Relaxed surfaces of Ti4Zn3Ga (Pmmm)

Miller indices refer to the conventional cell with roughly a = 3.9 Å, b = 4.0 Å, c = 8.0 Å. A slab's termination, or an adsorbate's site, needn't be the most stable one. Unless it was free, the lattice is the bulk crystal's, which may come from another functional.

A (112) slab (8 Ga, 32 Ti and 24 Zn atoms), relaxed in r2SCAN:
64
Lattice="11.1443 0 0 -5.4622 9.7144 0 0 0 21.5704" pbc="T T F"
Zn 4.149 2.445 7.335
Zn 9.721 2.445 7.335
Ga -0.028 4.898 7.274
Ga 5.544 4.898 7.274
Zn 2.742 0.026 7.354
Ti 5.539 0.033 7.441
Zn 8.314 0.026 7.354
Ti 11.111 0.033 7.441
Ti 1.377 2.46 7.444
Ti 6.949 2.46 7.444
Ti 2.798 4.877 7.437
Ti 8.37 4.877 7.437
Ti -1.339 7.292 7.431
Zn 1.44 7.33 7.359
Ti 4.233 7.292 7.431
Zn 7.012 7.33 7.359
Zn 1.369 0.811 9.646
Ti 4.163 0.828 9.608
Zn 6.941 0.811 9.646
Ti 9.735 0.828 9.608
Ti 0.008 3.253 9.616
Ti 5.58 3.253 9.616
Ti 1.43 5.683 9.618
Ti 7.002 5.683 9.618
Ti -2.719 8.103 9.604
Ti 2.853 8.103 9.604
Ga 2.786 3.267 9.655
Ga 8.358 3.267 9.655
Zn -1.351 5.695 9.668
Zn 4.221 5.695 9.668
Zn 0.057 8.112 9.652
Zn 5.629 8.112 9.652
Ga -0.055 1.655 11.916
Ga 5.517 1.655 11.916
Zn 1.362 4.111 11.924
Zn 6.935 4.111 11.924
Zn -2.788 6.524 11.919
Zn 2.784 6.524 11.919
Zn -1.38 8.941 11.902
Zn 4.192 8.941 11.902
Ti 2.723 1.669 11.954
Ti 8.296 1.669 11.954
Ti -1.432 4.094 11.963
Ti 4.14 4.094 11.963
Ti -0.012 6.533 11.967
Ti 5.56 6.533 11.967
Ti -4.161 8.953 11.953
Ti 1.411 8.953 11.953
Ti 5.506 0.045 14.134
Ti 11.078 0.045 14.134
Ti 1.354 2.462 14.127
Ti 6.926 2.462 14.127
Ti 2.764 4.889 14.129
Ti 8.336 4.889 14.129
Ti -1.392 7.344 14.139
Ti 4.181 7.344 14.139
Zn 4.154 2.477 14.235
Zn 9.727 2.477 14.235
Zn -0.011 4.896 14.217
Zn 5.561 4.896 14.217
Zn 1.401 7.306 14.211
Zn 6.973 7.306 14.211
Ga 2.759 0.024 14.297
Ga 8.331 0.024 14.297

A (112) slab with F added as an adsorbate (1 F, 8 Ga, 32 Ti and 24 Zn atoms, net moment 1.2 μB), relaxed in r2SCAN with the first 32 atoms held:
65
Lattice="11.1443 0 0 -5.4622 9.7144 0 0 0 21.5704" pbc="T T F"
Ga -0.028 4.898 6.024
Ga 5.544 4.898 6.024
Zn 2.742 0.026 6.104
Zn 8.314 0.026 6.104
Zn 4.149 2.445 6.085
Zn 9.721 2.445 6.085
Zn 1.44 7.33 6.109
Zn 7.012 7.33 6.109
Ti 5.539 0.033 6.191
Ti 11.111 0.033 6.191
Ti 1.377 2.46 6.194
Ti 6.949 2.46 6.194
Ti 2.798 4.877 6.187
Ti 8.37 4.877 6.187
Ti -1.339 7.292 6.181
Ti 4.233 7.292 6.181
Zn 1.369 0.811 8.396
Ti 4.163 0.828 8.358
Zn 6.941 0.811 8.396
Ti 9.735 0.828 8.358
Ti 0.008 3.253 8.366
Ga 2.786 3.267 8.405
Ti 5.58 3.253 8.366
Ga 8.358 3.267 8.405
Zn -1.351 5.695 8.418
Ti 1.43 5.683 8.368
Zn 4.221 5.695 8.418
Ti 7.002 5.683 8.368
Ti -2.719 8.103 8.354
Zn 0.057 8.112 8.402
Ti 2.853 8.103 8.354
Zn 5.629 8.112 8.402
Zn 1.379 4.097 10.649
Ga -0.051 1.668 10.667
Ti 2.736 1.664 10.696
Ga 5.527 1.653 10.671
Ti 8.301 1.672 10.705
Ti -1.442 4.104 10.723
Ti 4.142 4.09 10.694
Zn 6.94 4.113 10.687
Zn -2.794 6.525 10.713
Ti -0.026 6.535 10.731
Zn 2.773 6.519 10.666
Ti 5.545 6.518 10.708
Zn -1.379 8.933 10.664
Zn 4.189 8.943 10.65
Ti -4.154 8.967 10.692
Ti 1.411 8.951 10.702
Ti 5.515 0.027 12.883
Ti 11.072 0.061 12.88
Ti 1.392 2.428 12.88
Ti 6.949 2.465 12.879
Zn 0.1 4.827 12.894
Ti 2.811 4.879 12.876
Ti 4.154 7.34 12.885
Zn 6.889 7.35 12.875
Ga 2.767 0.015 13.043
Ga 8.339 0.021 13.047
Zn -1.39 2.484 12.989
Zn 4.184 2.472 12.966
Zn 5.585 4.888 12.962
Ti 8.33 4.868 12.953
Zn 1.404 7.281 12.962
Ti -1.387 7.363 12.969
F -1.996 6.055 14.326
